Relaxed structures: SbSn on amorphous Al2O3

The learned potential PET-MAD made the oxide and the electrode by melting and quenching. DFT then relaxed the atoms toward forces of 0.1 eV/Å.

A periodic stack of oxide and electrode (Al58O87Sb22Sn21), relaxed in r2SCAN:
188
Lattice="10.5 0 0 0 10.5 0 0 0 28.3313" pbc="T T T"
O 6.384 3.906 0.378
O 9.159 4.846 0.416
Al 3.027 6.171 0.386
Al 0.454 0.794 0.529
Al 5.944 2.186 0.528
O 6.658 6.418 0.542
O 4.174 1.727 0.682
O 3.03 4.486 0.763
Al 3.697 10.478 0.846
O 1.871 10.167 0.93
Al 2.85 2.865 1.049
O 1.166 6.438 1.023
Al 1.314 8.263 1.123
Al 5.823 7.924 1.244
Al 7.619 5.124 1.314
O 9.945 8.612 1.384
Al 10.306 5.562 1.571
O 4.278 6.941 1.63
O 5.077 9.696 1.666
O 10.305 1.469 2.017
O 6.409 1.657 2.145
O 8.895 6.412 2.346
O 0.405 4.404 2.735
O 6.8 8.045 2.694
O 2.127 8.133 2.74
O 8.238 10.111 2.673
Al 6.457 10.396 2.682
O 2.472 2.59 2.78
Al 8.666 8.328 2.801
O 7.489 4.415 2.902
Al 0.697 2.684 2.989
Al 3.467 6.909 3.223
Al 6.747 2.896 3.432
Al 9.373 0.769 3.518
O 2.858 5.326 3.744
Al 8.23 5.809 3.976
O 8.056 1.925 4.126
Al 1.222 8.673 4.13
O 5.139 3.239 4.157
Al 3.257 3.529 4.203
Al 0.989 5.253 4.332
O 10.36 9.782 4.25
O 6.007 9.925 4.294
O 0.099 1.86 4.39
O 8.542 7.695 4.482
Al 6.249 7.994 4.475
O 4.407 7.686 4.552
O 6.586 6.185 4.721
O 9.678 5.19 4.816
O 1.017 7.03 4.832
O 2.389 9.548 5.083
O 1.63 3.769 5.16
O 3.517 2.062 5.58
Al 0.681 2.466 5.939
O 7.613 3.876 5.912
Al 3.549 8.434 5.932
Al 2.909 0.483 6.029
Al 8.17 2.125 5.957
Al 5.124 2.799 5.983
Al 6.092 10.281 6.017
Al 10.293 10.178 6.112
O 8.787 0.473 6.203
O 6.368 1.534 6.246
Al 6.534 5.234 6.239
O 6.808 8.627 6.242
Al 8.399 7.809 6.28
Al 9.238 4.77 6.503
O 4.357 9.947 6.483
O 1.201 0.827 6.551
O 5.075 4.403 6.635
O 9.725 3.03 6.697
Al 0.89 7.164 6.659
O 10.074 8.46 6.696
O 8.031 6.16 6.89
O 2.517 7.596 6.996
O 0.19 5.659 7.251
Sb 4.651 1.32 9.068
Sn 0.503 5.323 9.401
Sn 2.443 3.201 9.685
Sb 6.32 3.723 9.687
Sb 9.703 0.007 9.878
Sb 9.21 2.961 9.961
Sb 9.062 7.278 10.111
Sb 2.326 7.703 10.185
Sn 6.118 7.409 10.252
Sb 6.511 10.329 10.491
Sn 2.26 0.2 10.563
Sn 3.994 5.431 10.9
Sn 1.922 3.551 12.663
Sn 6.497 3.863 12.65
Sn 9.356 9.685 12.674
Sn 9.46 3.24 12.831
Sb 9.396 6.157 12.895
Sn 1.211 7.896 12.948
Sn 5.661 1.051 13.096
Sn 6.894 7.891 13.189
Sb 2.795 0.706 13.456
Sn 4.088 5.016 13.857
Sb 3.893 7.993 13.921
Sn 10.274 0.972 14.722
Sn 7.379 0.239 15.348
Sb 6.846 6.417 15.81
Sb 1.126 4.873 15.854
Sb 6.606 3.215 16.019
Sn 9.753 7.169 16.088
Sb 3.473 2.656 16.479
Sb 9.634 2.99 16.704
Sn 4.606 8.17 16.72
Sb 0.7 9.774 17.35
Sn 2.81 6.213 17.817
Sn 3.486 0.143 18.024
Sb 6.819 10.204 18.104
Sb 8.752 7.306 18.785
Sn 9.396 0.897 18.924
Sb 6.491 3.023 18.872
Sb 3.662 3.773 19.148
Sb 0.993 7.767 19.447
Sn 0.712 3.812 19.572
Sb 8.259 4.749 20.058
O 1.02 2.466 21.181
O 3.676 8.775 21.238
O 0.989 5.022 21.337
O 6.657 7.323 21.487
Al 10.471 1.178 21.718
Al 6.274 5.436 21.883
Al 5.028 7.969 21.94
O 0.73 10.01 21.878
Al 2.268 9.165 22.128
O 5.499 3.816 22.226
O 4.614 6.173 22.234
Al 0.594 6.431 22.293
O 9.673 7.514 22.323
O 9.04 0.417 22.42
Al 0.903 3.656 22.61
Al 7.922 7.352 22.713
O 1.858 7.553 22.92
Al 9.728 9.342 22.867
Al 4.017 4.691 23.071
O 6.807 1.119 23.163
O 10.148 2.442 23.224
O 2.605 3.521 23.244
O 5.462 9.153 23.206
O 7.319 5.842 23.426
Al 5.867 2.55 23.564
O 0.38 5.196 23.638
O 8.104 8.809 23.636
Al 8.505 1.731 23.677
O 2.668 10.113 23.65
Al 6.956 10.07 24.053
O 4.465 1.318 24.289
O 7.495 3.197 24.256
Al 4.376 9.971 24.329
O 0.055 9.562 24.441
O 4.795 3.741 24.475
Al 2.56 7.232 24.501
Al 3.296 2.578 24.643
O 3.415 5.749 24.555
Al 1.431 0.119 24.8
Al 7.472 4.83 24.863
O 8.311 0.64 25.17
O 1.715 1.774 25.31
Al 0.172 5.55 25.29
O 3.585 8.443 25.294
O 1.037 7.087 25.49
O 5.891 9.898 25.499
Al 4.298 4.867 25.81
O 8.955 5.277 25.77
Al 0.163 8.589 25.909
O 6.192 5.073 26.094
O 3.252 3.454 26.289
O 1.496 9.739 26.402
O 0.666 4.413 26.579
Al 1.637 2.94 26.689
Al 8.404 1.171 26.822
Al 2.992 8.916 26.856
O 9.181 2.632 27.04
O 9.456 8.105 26.976
Al 9.465 4.256 27.141
Al 5.99 10.039 27.205
O 4.215 5.888 27.333
O 6.714 1.14 27.619
O 4.234 9.94 27.564
Al 5.825 5.349 27.777
O 9.493 0.181 27.945
O 2.537 7.867 28.133
O 1.49 2.19 28.302
O 7 8.987 28.29
Al 8.859 9.021 28.279

A periodic stack of oxide and electrode (Al58O87Sb22Sn21), relaxed in r2SCAN:
188
Lattice="10.5 0 0 0 10.5 0 0 0 28.184" pbc="T T T"
O 4.682 2.451 0.155
O 4.003 5.362 0.152
O 10.233 7.431 0.31
O 6.846 4.268 0.425
O 5.921 10.316 0.37
Al 5.842 8.592 0.454
Al 5.169 4.135 0.664
O 0.415 1.695 0.777
O 7.506 7.979 0.817
Al 0.664 3.453 0.927
Al 2.487 5.37 1.084
Al 5.719 1.304 1.153
O 4.416 8.248 1.385
O 0.463 9.62 1.385
Al 7.977 3.595 1.522
O 7.437 1.852 1.59
O 2.273 3.694 1.746
O 9.721 4 1.782
Al 0.312 7.87 2.046
O 1.723 6.631 2.065
Al 0.734 0.656 2.229
O 4.878 4.094 2.478
O 4.684 1.464 2.617
Al 7.71 7.673 2.637
Al 8.125 0.662 2.722
O 9.315 6.877 2.671
Al 3.425 2.861 2.823
O 6.127 6.754 2.775
O 7.743 9.446 2.844
O 2.269 1.041 2.942
Al 4.603 7.699 2.994
O 7.731 4.469 3.056
O 9.801 0.888 3.231
Al 9.441 5.179 3.314
Al 6.102 5.082 3.36
Al 3.755 0.317 3.598
O 3.687 6.451 3.87
Al 1.871 6.557 3.888
O 0.892 8.156 3.872
O 4.376 9.193 4.019
O 0.592 5.276 4.095
O 7.232 0.892 4.185
O 2.902 3.42 4.442
O 7.545 7.741 4.598
Al 7.517 9.504 4.683
O 10.388 2.711 4.974
Al 9.835 1.004 5.115
O 6.274 5.238 5.125
O 3.761 0.973 5.229
O 8.969 5.359 5.262
Al 0.16 8.914 5.336
O 9.147 9.809 5.263
Al 1.374 3.442 5.525
O 0.9 0.055 5.672
Al 3.844 6.115 5.73
O 2.08 6.238 5.733
Al 7.537 6.42 5.715
Al 6.865 1.252 5.834
Al 3.891 2.755 5.83
Al 0.269 5.922 5.871
Al 4.701 9.158 5.874
O 6.295 10.006 5.979
O 5.676 2.514 6.077
O 8.535 1.804 6.216
Al 9.168 3.597 6.17
O 4.808 7.463 6.202
Al 2.409 0.59 6.435
O 4.269 4.513 6.463
O 10.431 7.571 6.465
Al 6.056 4.185 6.573
O 2.317 2.383 6.665
O 0.297 4.365 6.725
O 3.326 9.644 6.893
O 7.713 4.02 7.19
Sn 6.854 7.035 8.311
Sn 0.371 7.895 8.712
Sn 3.315 8.891 8.954
Sn 9.33 10.461 9.104
Sn 8.062 2.948 9.31
Sn 1.72 5.239 9.277
Sb 6.197 9.745 9.346
Sn 4.694 5.627 9.517
Sb 1.87 0.825 9.634
Sb 5.181 2.652 9.561
Sb 8.956 5.741 9.676
Sn 1.298 3.419 11.538
Sb 9.787 10.08 11.956
Sn 1.825 6.517 12.149
Sb 4.818 6.472 12.248
Sn 5.422 9.393 12.154
Sb 5.712 2.061 12.342
Sb 9.199 6.649 12.318
Sn 2.324 9.81 12.341
Sn 9.276 2.42 12.675
Sb 6.938 4.734 12.948
Sb 2.988 2.199 13.439
Sb 7.839 9.129 13.841
Sn 1.141 6.115 14.925
Sb 0.147 8.817 15.382
Sb 9.96 2.006 15.578
Sb 3.18 9.278 15.617
Sn 7.299 0.788 15.749
Sn 5.097 2.575 15.843
Sb 6.496 5.154 15.781
Sn 9.348 4.779 15.969
Sn 6.001 8.233 15.974
Sn 2.059 1.171 17.068
Sb 2.392 5.229 17.443
Sb 9.474 8.254 17.995
Sn 3.262 7.955 18.22
Sn 6.795 0.274 18.645
Sb 10.26 5.41 18.625
Sb 4.657 2.167 18.767
Sb 6.173 7.935 18.856
Sb 6.553 4.344 19.024
Sn 9.046 2.616 19.051
Sb 1.134 9.578 19.187
O 3.31 7.65 21.217
O 8.926 2.833 21.302
O 1.808 4.914 21.358
O 5.267 10.107 21.389
Al 7.492 3.712 21.696
Al 2.09 6.548 21.711
O 0.44 7.392 21.787
O 0.93 2.151 22.041
O 5.999 2.595 21.977
O 7.841 5.588 21.975
Al 4.045 9.04 21.985
Al 0.925 9.173 22.093
O 2.53 10.049 22.128
Al 6.139 0.791 22.274
Al 9.176 6.818 22.252
O 10.177 10.419 22.256
Al 9.708 1.691 22.403
Al 1.779 3.636 22.446
O 3.299 2.615 22.485
O 8.279 8.241 22.494
O 7.859 0.739 22.615
Al 2.258 1.157 22.709
Al 4.777 3.438 22.919
O 4.937 5.235 22.939
Al 8.702 9.777 23.044
Al 6.691 5.536 23.356
O 2.417 6.525 23.514
O 7.317 3.891 23.685
O 4.474 8.439 23.663
O 9.772 6.273 23.835
O 5.362 0.579 23.877
O 0.874 8.789 23.935
Al 4.191 6.645 24.002
O 9.796 2.405 24.095
Al 0.887 7.061 24.215
O 1.746 3.78 24.284
O 1.66 0.884 24.356
O 6.216 6.64 24.589
O 4.7 3.219 24.736
O 9.162 10.026 24.751
Al 8.376 3.089 24.899
Al 4.852 9.682 25.048
Al 0.46 10.153 25.079
Al 5.594 1.745 25.18
Al 0.923 2.33 25.166
Al 3.179 4.017 25.375
Al 9.356 5.937 25.537
O 7.347 1.715 25.634
O 3.761 5.726 25.604
O 6.621 9.372 25.652
O 8.934 4.344 25.94
O 0.538 6.458 25.865
Al 6.753 7.612 25.908
Al 8.025 0.02 26.009
O 3.818 8.653 26.137
O 4.544 0.752 26.151
O 0.121 1.209 26.295
O 8.422 7.263 26.364
O 2.49 2.802 26.474
O 0.885 9.313 26.614
Al 4.022 6.764 27.073
Al 2.528 9.107 27.219
Al 3.463 1.537 27.291
O 5.679 7.36 27.277
Al 0.883 6.578 27.534
O 8.929 9.985 27.482
O 2.446 7.348 27.739
Al 0.335 0.203 27.778
O 2.478 0.233 27.923
Al 8.819 8.239 27.872
O 1.124 4.939 28.15

A periodic stack of oxide and electrode (Al58O87Sb22Sn21), relaxed in r2SCAN:
188
Lattice="10.5 0 0 0 10.5 0 0 0 28.9557" pbc="T T T"
Al 3.624 1.643 0.22
O 4.524 3.179 0.238
Al 9.168 5.714 0.433
Al 1.947 5.911 0.448
O 5.575 7.891 0.402
O 4.981 0.322 0.527
Al 4.332 9.186 0.63
O 8.555 4.016 0.729
Al 9.704 10.014 0.695
Al 6.17 3.571 0.761
Al 6.693 0.379 0.93
O 9.75 1.235 0.99
O 7.069 2.075 0.951
O 0.299 5.456 0.959
O 8.09 6.857 1.01
O 1.075 9.96 0.979
O 2.108 7.513 1.218
Al 1.123 1.234 1.483
O 5.709 5.164 1.611
Al 6.494 6.806 1.555
Al 8.793 2.511 1.765
O 2.942 1.664 2.031
O 2.465 4.925 1.999
O 9.37 9.112 2.155
O 3.885 9.275 2.344
O 0.247 2.913 2.446
Al 0.765 4.617 2.502
Al 4.128 5.104 2.525
O 6.694 10.071 2.572
Al 2.8 7.934 2.785
O 4.105 6.745 3.2
O 6.767 7.499 3.193
Al 7.933 8.88 3.165
O 0.739 0.514 3.285
O 8.009 2.415 3.299
Al 0.109 9.381 3.421
Al 3.595 2.324 3.529
Al 5.085 10.04 3.484
O 4.5 3.877 3.717
O 5.034 1.274 3.876
O 0.032 5.17 3.924
O 1.482 8.314 3.923
Al 0.586 2.084 4.019
Al 6.8 1.801 4.37
Al 5.402 7.297 4.361
O 2.134 2.873 4.474
O 9.16 8.945 4.484
O 4.966 8.899 4.762
O 7.434 0.505 5.323
O 5.8 5.898 5.345
O 10.117 1.797 5.397
O 2.302 6.049 5.442
Al 5.147 4.225 5.454
O 6.494 3.086 5.568
Al 10.15 5.379 5.584
Al 1.534 7.577 5.638
Al 2.308 4.327 5.761
O 8.517 4.973 6.082
O 10.359 7.097 6.059
Al 8.84 0.818 6.205
Al 9.097 8.356 6.162
O 3.808 3.88 6.424
O 0.664 4.146 6.499
Al 7.123 6.053 6.591
O 7.599 7.674 6.584
Al 7.651 3.582 6.834
O 1.845 8.923 6.753
O 9.671 9.881 6.914
Al 0.078 2.559 6.978
O 8.776 2.321 7.329
O 1.067 1.328 7.605
O 6.609 4.739 7.662
Sn 4.045 8.545 7.656
Al 0.842 10.117 7.651
Sb 3.95 0.639 8.842
Sn 5.082 4.05 9.45
Sb 2.486 6.633 9.558
Sn 10.158 5.771 10.147
Sn 7.954 8.355 10.068
Sn 9.653 0.688 10.218
Sn 1.843 9.44 10.23
Sb 5.946 10.384 10.724
Sn 7.303 2.628 10.883
Sb 0.585 3.072 11.167
Sb 6.392 6.152 11.173
Sb 3.483 2.933 11.901
Sb 3.588 6.186 12.167
Sb 9.671 9.323 12.464
Sb 3.52 10.313 12.477
Sn 0.14 6.536 12.936
Sn 7.848 5.654 13.654
Sb 7.384 2.778 13.85
Sn 10.428 3.114 13.987
Sn 7.355 10.142 14.017
Sb 4.021 8.052 14.321
Sb 1.065 0.368 14.471
Sn 4.404 3.589 14.624
Sn 6.729 7.647 15.347
Sn 1.871 4.721 15.591
Sb 1.462 7.688 15.55
Sn 9.218 10.47 16.259
Sb 3.002 1.561 16.369
Sb 7.783 2.397 16.994
Sb 9.312 6.083 17.244
Sn 5.463 0.719 17.719
Sn 4.542 5.169 18.001
Sn 6.341 8.513 18.138
Sb 2.009 8.917 18.235
Sb 1.184 4.904 18.409
Sb 9.422 8.707 18.576
Sn 1.174 1.718 18.753
Sn 7.427 4.973 19.072
Sb 4.05 7.559 19.589
Sn 3.742 2.942 19.726
Sb 8.336 2.248 19.789
Sb 5.737 1.187 20.596
O 8.819 5.792 20.697
Al 9.636 7.138 21.534
Al 9.646 4.477 21.561
O 0.337 8.368 21.599
O 3.35 3.907 21.826
O 0.165 3.027 21.941
O 0.201 5.752 22.261
O 8.297 7.958 22.449
Al 1.929 2.926 22.467
O 6.149 5.944 22.505
O 8.543 0.709 22.624
O 2.045 1.23 22.669
Al 4.561 4.991 22.651
O 8.406 3.846 22.782
Al 9.305 2.218 22.856
Al 1.054 8.787 23.071
O 3.371 6.197 23.209
Al 8.645 9.596 23.183
Al 1.62 5.725 23.298
O 2.712 9.281 23.378
Al 7.113 4.796 23.489
Al 6.846 7.429 23.464
Al 3.153 0.561 23.787
O 5.587 3.933 23.826
O 1.684 4.041 23.89
O 10.283 9.611 23.99
Al 3.438 7.789 24.137
O 5.229 7.967 24.087
O 1.345 7.271 24.173
O 7.327 9.196 24.325
O 3.561 2.235 24.503
O 9.596 2.252 24.615
O 7.639 6.133 24.626
Al 5.754 9.397 25.037
O 4.315 10.396 24.98
Al 5.191 2.686 25.082
Al 2.704 3.725 25.386
O 6.67 1.836 25.468
O 10.169 5.272 25.548
Al 10.307 3.501 25.688
Al 10.423 9.582 25.735
Al 8.348 1.563 25.756
O 2.378 5.513 25.843
Al 0.887 6.601 25.897
O 3.204 8.075 25.914
O 10 7.81 25.968
Al 8.72 6.488 26.07
O 1.366 2.869 26.276
O 4.301 3.701 26.286
O 8.924 10.434 26.319
O 1.369 10.374 26.363
Al 3.66 9.773 26.667
O 5.468 9.193 26.811
O 8.996 2.859 26.866
Al 3.227 6.606 26.996
O 7.626 7.714 27.016
O 5.028 6.293 27.078
Al 1.834 1.398 27.167
O 3.544 0.979 27.377
Al 8.507 9.143 27.529
O 8.86 5.531 27.644
Al 5.957 7.67 27.558
O 1.475 7.02 27.719
Al 4.707 4.521 27.775
Al 8.172 3.942 27.908
O 6.47 4.167 28.051
O 10.113 8.929 28.283
O 3.149 9.027 28.309
O 3.266 5.395 28.412
Al 1.424 8.607 28.784
O 1.772 1.855 28.862
O 7.888 10 28.946
